Relaxed structures: P6422 TaSi2(10-10) on Fm-3m GdSb(100)

4 cells of TaSi2(10-10) on 6 of GdSb(100), with [0001] along [001]; the film is strained by −2.0% and −5.0% in the plane and +1.8% along its normal. The learned potential PET-MAD placed the film on the substrate, for up to three pairs of terminations. DFT then relaxed up to 6 Å on each side of the interface, with the rest of the substrate held and the rest of the film rigid, and the same atoms of each slab alone.

The interface (24 Gd, 24 Sb, 72 Si and 36 Ta atoms), relaxed in r2SCAN+rVV10:
156
Lattice="4.4039 4.4039 0 -13.2117 13.2117 0 0 0 38.4" pbc="T T F"
Sb -0.003 0.007 7.579
Sb -4.406 4.411 7.579
Sb -0.003 4.411 7.579
Sb -8.81 8.815 7.579
Sb -4.406 8.815 7.579
Sb -8.81 13.219 7.579
Gd -2.206 2.21 7.823
Gd 2.198 2.21 7.823
Gd -6.61 6.614 7.823
Gd -2.206 6.614 7.823
Gd -11.014 11.018 7.823
Gd -6.61 11.018 7.823
Gd 0.002 0.006 10.73
Gd -4.402 4.41 10.73
Gd 0.002 4.41 10.73
Gd -8.806 8.814 10.73
Gd -4.402 8.814 10.73
Gd -8.806 13.218 10.73
Sb -2.203 2.208 10.809
Sb 2.201 2.209 10.809
Sb -6.607 6.612 10.809
Sb -2.203 6.612 10.809
Sb -11.01 11.016 10.809
Sb -6.606 11.016 10.809
Sb 0.001 0.004 13.789
Gd -2.176 2.265 13.806
Sb 0.037 4.471 13.83
Gd -6.634 10.964 13.819
Sb -8.809 13.225 13.788
Sb -4.434 13.164 13.797
Gd 2.201 2.207 13.892
Gd -6.579 6.589 13.938
Gd -2.206 6.643 13.939
Gd -11.01 11.025 13.885
Sb -4.395 4.419 13.995
Sb -4.397 8.818 13.975
Sb -1.885 2.37 16.77
Sb -6.862 10.894 16.819
Gd -4.634 13.101 16.8
Gd -8.788 13.234 16.798
Gd -8.825 17.595 16.794
Gd 0.265 4.599 16.883
Sb -11.021 11.081 17.079
Sb -10.994 15.352 17.093
Sb -2.33 6.61 17.17
Sb -6.481 6.673 17.188
Gd -4.432 9.076 17.185
Gd 0.074 8.558 17.262
Ta -4.399 6.61 19.328
Ta -11.023 13.19 19.296
Ta -1.208 3.082 19.375
Ta -7.63 10.012 19.39
Si 1.051 3.961 19.805
Si 0.89 6.785 19.82
Si -2.071 7.273 19.824
Si -2.304 10.296 19.835
Si -5.349 10.753 19.838
Si -5.495 13.571 19.792
Si -8.758 13.953 19.819
Si -8.882 16.811 19.813
Si -2.78 4.856 20.291
Si -6.054 8.288 20.395
Si 0.539 1.569 20.509
Si -9.368 11.571 20.473
Ta 2.616 5.312 21.313
Ta -0.649 8.692 21.276
Ta -3.756 8.866 21.262
Ta -7.055 12.234 21.319
Ta -7.241 15.268 21.346
Ta -0.535 5.507 21.365
Ta -3.904 12.034 21.367
Ta -10.394 15.496 21.35
Si -1.148 3.216 22.135
Si -4.404 6.576 22.111
Si -7.693 9.926 22.141
Si -11.018 13.178 22.111
Si 1.004 6.981 22.716
Si -2.155 7.248 22.714
Si -2.257 10.303 22.715
Si -5.438 10.571 22.721
Si -8.784 13.873 22.741
Si -8.851 16.889 22.741
Si 1.095 3.939 22.756
Si -5.53 13.613 22.755
Ta 0.531 1.603 23.431
Ta -2.773 4.909 23.421
Ta -6.054 8.237 23.417
Ta -9.362 11.543 23.433
Si 2.586 5.411 24.049
Si -0.71 8.716 24.045
Si -3.713 8.836 24.042
Si -0.43 5.526 24.069
Si -3.995 12.025 24.068
Si -7.013 12.14 24.051
Si -7.307 15.325 24.057
Si -10.331 15.439 24.056
Si -1.117 3.26 24.733
Si -4.414 6.574 24.724
Si -7.714 9.884 24.737
Si -11.021 13.18 24.737
Ta 1.19 3.92 25.515
Ta 0.991 7.024 25.518
Ta -2.113 7.223 25.515
Ta -2.312 10.327 25.518
Ta -5.416 10.526 25.515
Ta -5.615 13.63 25.518
Ta -8.719 13.829 25.515
Ta -8.918 16.933 25.518
Si 0.541 1.62 26.297
Si -2.762 4.923 26.297
Si -6.065 8.226 26.297
Si -9.368 11.529 26.297
Si 2.677 5.362 26.936
Si -0.499 5.584 26.937
Si -0.625 8.665 26.936
Si -3.802 8.887 26.937
Si -3.929 11.968 26.936
Si -7.105 12.19 26.937
Si -7.231 15.271 26.936
Si -10.408 15.492 26.937
Ta -1.113 3.27 27.587
Ta -4.416 6.572 27.587
Ta -7.719 9.875 27.587
Ta -11.022 13.178 27.587
Si 1.24 3.828 28.237
Si -2.063 7.131 28.237
Si 0.938 7.112 28.233
Si -5.366 10.434 28.237
Si -2.365 10.415 28.233
Si -8.669 13.737 28.237
Si -5.668 13.717 28.233
Si -8.97 17.02 28.233
Si 0.539 1.616 29.124
Si -2.764 4.919 29.124
Si -6.067 8.222 29.124
Si -9.37 11.525 29.124
Ta 2.559 5.41 29.658
Ta -0.383 5.536 29.661
Ta -0.744 8.713 29.658
Ta -3.686 8.839 29.661
Ta -4.047 12.016 29.658
Ta -6.989 12.142 29.661
Ta -7.35 15.319 29.658
Ta -10.292 15.445 29.661
Si -1.11 3.267 30.479
Si -4.412 6.57 30.479
Si -7.715 9.873 30.479
Si -11.018 13.176 30.479
Si 1.178 3.61 30.969
Si -2.125 6.913 30.969
Si 1.005 7.346 30.963
Si -5.428 10.215 30.969
Si -2.298 10.649 30.963
Si -8.731 13.518 30.969
Si -5.601 13.952 30.963
Si -8.904 17.255 30.963

The strained slab of P6422 TaSi2(10-10) alone (72 Si and 36 Ta atoms), relaxed in r2SCAN+rVV10:
108
Lattice="4.4039 4.4039 0 -13.2117 13.2117 0 0 0 25.6" pbc="T T F"
Ta -1.105 3.276 6.988
Ta -4.408 6.579 6.988
Ta -7.711 9.882 6.988
Ta -11.013 13.185 6.988
Si 1.168 4.114 7.289
Si 1.022 6.854 7.295
Si -2.134 7.416 7.289
Si -2.281 10.157 7.294
Si -5.437 10.72 7.288
Si -5.584 13.46 7.294
Si -8.74 14.023 7.288
Si -8.886 16.763 7.294
Si 0.546 1.624 8.02
Si -2.757 4.927 8.02
Si -6.06 8.23 8.02
Si -9.363 11.533 8.02
Ta 2.672 5.365 8.887
Ta -0.482 5.595 8.888
Ta -0.631 8.668 8.887
Ta -3.784 8.897 8.888
Ta -3.934 11.971 8.887
Ta -7.087 12.2 8.888
Ta -7.237 15.274 8.887
Ta -10.39 15.503 8.888
Si -1.106 3.278 9.671
Si -4.409 6.581 9.671
Si -7.712 9.884 9.671
Si -11.015 13.187 9.671
Si 1.133 3.962 10.289
Si 1.058 6.997 10.29
Si -2.17 7.265 10.289
Si -2.245 10.3 10.289
Si -5.473 10.567 10.289
Si -5.547 13.603 10.29
Si -8.776 13.87 10.289
Si -8.85 16.906 10.289
Ta 0.545 1.626 10.986
Ta -2.758 4.929 10.986
Ta -6.061 8.232 10.986
Ta -9.364 11.535 10.986
Si 2.603 5.421 11.615
Si -0.412 5.538 11.615
Si -0.7 8.724 11.615
Si -3.715 8.841 11.615
Si -4.003 12.027 11.615
Si -7.018 12.144 11.615
Si -7.306 15.33 11.615
Si -10.321 15.447 11.615
Si -1.107 3.277 12.302
Si -4.41 6.58 12.302
Si -7.713 9.883 12.302
Si -11.016 13.186 12.302
Ta 1.195 3.927 13.074
Ta 0.996 7.031 13.077
Ta -2.108 7.23 13.074
Ta -2.307 10.334 13.077
Ta -5.411 10.533 13.074
Ta -5.61 13.637 13.077
Ta -8.714 13.836 13.074
Ta -8.913 16.94 13.077
Si 0.546 1.628 13.856
Si -2.757 4.931 13.856
Si -6.06 8.234 13.856
Si -9.363 11.536 13.856
Si 2.682 5.369 14.495
Si -0.494 5.591 14.496
Si -0.62 8.672 14.495
Si -3.797 8.894 14.496
Si -3.923 11.975 14.495
Si -7.1 12.197 14.496
Si -7.226 15.278 14.495
Si -10.403 15.5 14.496
Ta -1.108 3.277 15.146
Ta -4.411 6.58 15.146
Ta -7.714 9.883 15.146
Ta -11.017 13.186 15.146
Si 1.245 3.836 15.796
Si -2.058 7.138 15.796
Si 0.943 7.119 15.792
Si -5.361 10.441 15.796
Si -2.36 10.422 15.792
Si -8.664 13.744 15.796
Si -5.662 13.725 15.792
Si -8.965 17.028 15.792
Si 0.544 1.624 16.683
Si -2.759 4.927 16.683
Si -6.061 8.23 16.683
Si -9.364 11.533 16.683
Ta 2.564 5.417 17.217
Ta -0.378 5.543 17.22
Ta -0.739 8.72 17.217
Ta -3.681 8.846 17.22
Ta -4.042 12.023 17.217
Ta -6.984 12.149 17.22
Ta -7.345 15.326 17.217
Ta -10.287 15.452 17.22
Si -1.105 3.275 18.038
Si -4.407 6.577 18.038
Si -7.71 9.88 18.038
Si -11.013 13.183 18.038
Si 1.183 3.617 18.528
Si -2.12 6.92 18.528
Si 1.01 7.354 18.522
Si -5.423 10.223 18.528
Si -2.293 10.657 18.522
Si -8.726 13.526 18.528
Si -5.596 13.96 18.522
Si -8.899 17.262 18.522

The interface (24 Gd, 24 Sb, 72 Si and 36 Ta atoms), relaxed in r2SCAN+rVV10:
156
Lattice="4.4039 4.4039 0 -13.2117 13.2117 0 0 0 38.4" pbc="T T F"
Sb -0.003 0.007 7.574
Sb -4.406 4.411 7.574
Sb -0.003 4.411 7.574
Sb -8.81 8.815 7.574
Sb -4.406 8.815 7.574
Sb -8.81 13.219 7.574
Gd -2.206 2.21 7.818
Gd 2.198 2.21 7.818
Gd -6.61 6.614 7.818
Gd -2.206 6.614 7.818
Gd -11.014 11.018 7.818
Gd -6.61 11.018 7.818
Gd 0.002 0.006 10.725
Gd -4.402 4.41 10.725
Gd 0.002 4.41 10.725
Gd -8.806 8.814 10.725
Gd -4.402 8.814 10.725
Gd -8.806 13.218 10.725
Sb -2.203 2.208 10.804
Sb 2.201 2.209 10.804
Sb -6.607 6.612 10.804
Sb -2.203 6.612 10.804
Sb -11.01 11.016 10.804
Sb -6.606 11.016 10.804
Sb -0.117 8.709 13.847
Sb -8.782 8.848 13.848
Gd -2.285 10.954 13.824
Gd -10.912 11.117 13.837
Sb 0.07 0.113 13.859
Sb -0.044 4.372 13.879
Gd -2.341 6.509 13.869
Gd 2.148 6.586 13.865
Sb -4.492 8.738 13.913
Gd -6.58 11.051 13.865
Sb -8.706 13.33 13.885
Gd -10.904 15.506 13.886
Sb -2.386 10.775 16.809
Sb -10.791 11.347 16.826
Gd -0.314 8.524 16.944
Sb -6.53 11.13 16.923
Gd 0.173 0.314 16.97
Gd -0.09 4.317 16.983
Sb -2.534 6.339 16.992
Sb 2.057 6.561 16.952
Gd -8.714 8.899 17.004
Sb -10.727 15.649 17.003
Gd -8.489 13.449 17.101
Gd -4.692 8.685 17.19
Si 0.558 6.588 19.238
Si -0.221 2.129 19.297
Si -6.844 8.61 19.286
Si -2.746 10.032 19.263
Si -10.21 11.842 19.277
Si -6.182 13.256 19.273
Si -3.413 5.45 19.37
Si -9.537 16.404 19.375
Si -3.159 7.75 19.921
Si -6.498 10.924 19.904
Si -9.845 14.13 19.948
Si 0.124 4.363 19.991
Ta -0.808 8.412 20.641
Ta -5.411 6.934 20.743
Ta -8.784 10.179 20.715
Ta -4.214 11.671 20.718
Ta -12.164 13.456 20.697
Ta -7.577 14.933 20.735
Ta -2.152 3.604 20.78
Ta 2.425 5.085 20.766
Si 1.736 2.659 21.263
Si -1.524 6.034 21.355
Si -4.852 9.323 21.436
Si -8.143 12.535 21.417
Si -7.044 8.597 22.13
Si -2.607 10.005 22.133
Si -10.386 11.86 22.144
Si -5.952 13.266 22.134
Si -0.432 1.988 22.187
Si -3.718 5.299 22.175
Si 0.686 6.689 22.172
Si -9.285 16.568 22.178
Ta 0.116 4.342 22.789
Ta -3.178 7.664 22.804
Ta -9.817 14.208 22.793
Ta -6.5 10.932 22.857
Si -0.848 8.258 23.44
Si -8.842 10.311 23.448
Si -4.152 11.557 23.444
Si -12.142 13.615 23.444
Si -2.206 3.718 23.465
Si 2.441 4.946 23.456
Si -5.51 7.027 23.455
Si -7.487 14.844 23.457
Si 1.76 2.672 24.098
Si -1.538 5.992 24.097
Si -4.839 9.29 24.108
Si -8.155 12.582 24.103
Ta -0.54 2.029 24.914
Ta -3.843 5.332 24.914
Ta 0.76 6.632 24.91
Ta -7.146 8.634 24.914
Ta -2.542 9.935 24.91
Ta -10.449 11.938 24.914
Ta -5.846 13.238 24.91
Ta -9.148 16.54 24.91
Si 0.111 4.332 25.686
Si -3.192 7.635 25.686
Si -6.495 10.938 25.686
Si -9.798 14.241 25.686
Si -2.153 3.644 26.345
Si 2.371 5.02 26.346
Si -5.456 6.947 26.345
Si -0.932 8.322 26.346
Si -8.758 10.25 26.345
Si -4.235 11.625 26.346
Si -12.061 13.552 26.345
Si -7.537 14.928 26.346
Ta 1.76 2.679 26.966
Ta -1.543 5.982 26.966
Ta -4.846 9.285 26.966
Ta -8.149 12.588 26.966
Si -0.547 2.058 27.697
Si -3.85 5.361 27.697
Si 0.765 6.603 27.696
Si -7.153 8.664 27.697
Si -2.537 9.905 27.696
Si -10.456 11.967 27.697
Si -5.84 13.208 27.696
Si -9.143 16.511 27.696
Si 0.109 4.33 28.273
Si -3.194 7.633 28.273
Si -6.497 10.935 28.273
Si -9.8 14.238 28.273
Ta -2.165 3.681 29.078
Ta 2.381 4.983 29.081
Ta -5.468 6.984 29.078
Ta -0.922 8.286 29.081
Ta -8.771 10.287 29.078
Ta -4.225 11.589 29.081
Ta -12.074 13.589 29.078
Ta -7.528 14.892 29.081
Si 1.761 2.678 29.948
Si -1.542 5.981 29.948
Si -4.845 9.284 29.948
Si -8.148 12.587 29.948
Si -0.622 2.008 30.624
Si -3.925 5.31 30.624
Si 0.842 6.658 30.626
Si -7.228 8.613 30.624
Si -2.461 9.96 30.626
Si -10.531 11.916 30.624
Si -5.764 13.263 30.626
Si -9.067 16.566 30.626
Ta 0.11 4.332 30.925
Ta -3.193 7.635 30.925
Ta -6.496 10.938 30.925
Ta -9.799 14.241 30.925

The strained slab of P6422 TaSi2(10-10) alone (72 Si and 36 Ta atoms), relaxed in r2SCAN+rVV10:
108
Lattice="4.4039 4.4039 0 -13.2117 13.2117 0 0 0 25.6" pbc="T T F"
Si -0.24 2.09 6.974
Si -3.542 5.393 6.975
Si 0.424 6.592 6.973
Si -6.845 8.696 6.974
Si -2.878 9.895 6.973
Si -10.148 11.999 6.975
Si -6.181 13.198 6.973
Si -9.484 16.501 6.973
Si 0.092 4.342 7.533
Si -3.211 7.645 7.533
Si -6.514 10.948 7.533
Si -9.817 14.251 7.533
Ta -2.192 3.599 8.325
Ta 2.376 5.083 8.325
Ta -5.495 6.902 8.325
Ta -0.927 8.386 8.325
Ta -8.798 10.205 8.325
Ta -4.23 11.689 8.325
Ta -12.101 13.508 8.325
Ta -7.533 14.992 8.325
Si -4.864 9.296 8.95
Si 1.742 2.69 8.95
Si -1.561 5.993 8.95
Si -8.167 12.599 8.95
Si -0.463 1.997 9.747
Si -3.766 5.3 9.747
Si 0.645 6.686 9.745
Si -7.068 8.603 9.747
Si -2.658 9.989 9.745
Si -10.371 11.906 9.747
Si -5.96 13.291 9.745
Si -9.263 16.594 9.745
Ta 0.091 4.342 10.419
Ta -3.212 7.645 10.419
Ta -6.515 10.948 10.419
Ta -9.818 14.251 10.419
Si -2.242 3.728 11.054
Si 2.424 4.956 11.054
Si -5.545 7.03 11.054
Si -0.879 8.259 11.054
Si -8.848 10.333 11.054
Si -4.182 11.562 11.054
Si -12.151 13.636 11.054
Si -7.485 14.865 11.054
Si 1.741 2.69 11.714
Si -1.562 5.993 11.714
Si -4.865 9.296 11.714
Si -8.168 12.599 11.714
Ta -0.56 2.04 12.522
Ta -3.863 5.343 12.522
Ta 0.74 6.643 12.518
Ta -7.166 8.645 12.522
Ta -2.563 9.946 12.518
Ta -10.469 11.948 12.522
Ta -5.866 13.248 12.518
Ta -9.168 16.551 12.518
Si 0.09 4.343 13.294
Si -3.213 7.646 13.294
Si -6.515 10.949 13.294
Si -9.818 14.252 13.294
Si -2.173 3.655 13.953
Si 2.351 5.03 13.953
Si -5.476 6.958 13.953
Si -0.952 8.333 13.953
Si -8.779 10.261 13.953
Si -4.255 11.636 13.953
Si -12.082 13.563 13.953
Si -7.558 14.939 13.953
Ta 1.74 2.69 14.574
Ta -1.563 5.993 14.574
Ta -4.866 9.296 14.574
Ta -8.169 12.599 14.574
Si -0.567 2.069 15.305
Si -3.87 5.372 15.305
Si 0.745 6.614 15.304
Si -7.173 8.675 15.305
Si -2.558 9.916 15.304
Si -10.476 11.978 15.305
Si -5.86 13.219 15.304
Si -9.163 16.522 15.304
Si 0.089 4.341 15.881
Si -3.214 7.644 15.881
Si -6.517 10.946 15.881
Si -9.82 14.249 15.881
Ta -2.185 3.692 16.685
Ta 2.361 4.994 16.689
Ta -5.488 6.994 16.685
Ta -0.942 8.297 16.689
Ta -8.791 10.297 16.685
Ta -4.245 11.6 16.689
Ta -12.094 13.6 16.685
Ta -7.548 14.903 16.689
Si 1.741 2.689 17.556
Si -1.562 5.992 17.556
Si -4.865 9.295 17.556
Si -8.168 12.598 17.556
Si -0.642 2.019 18.232
Si -3.945 5.322 18.232
Si 0.822 6.669 18.233
Si -7.248 8.624 18.232
Si -2.481 9.972 18.233
Si -10.551 11.927 18.232
Si -5.784 13.274 18.233
Si -9.087 16.577 18.233
Ta 0.089 4.343 18.533
Ta -3.214 7.646 18.533
Ta -6.516 10.949 18.533
Ta -9.819 14.252 18.533
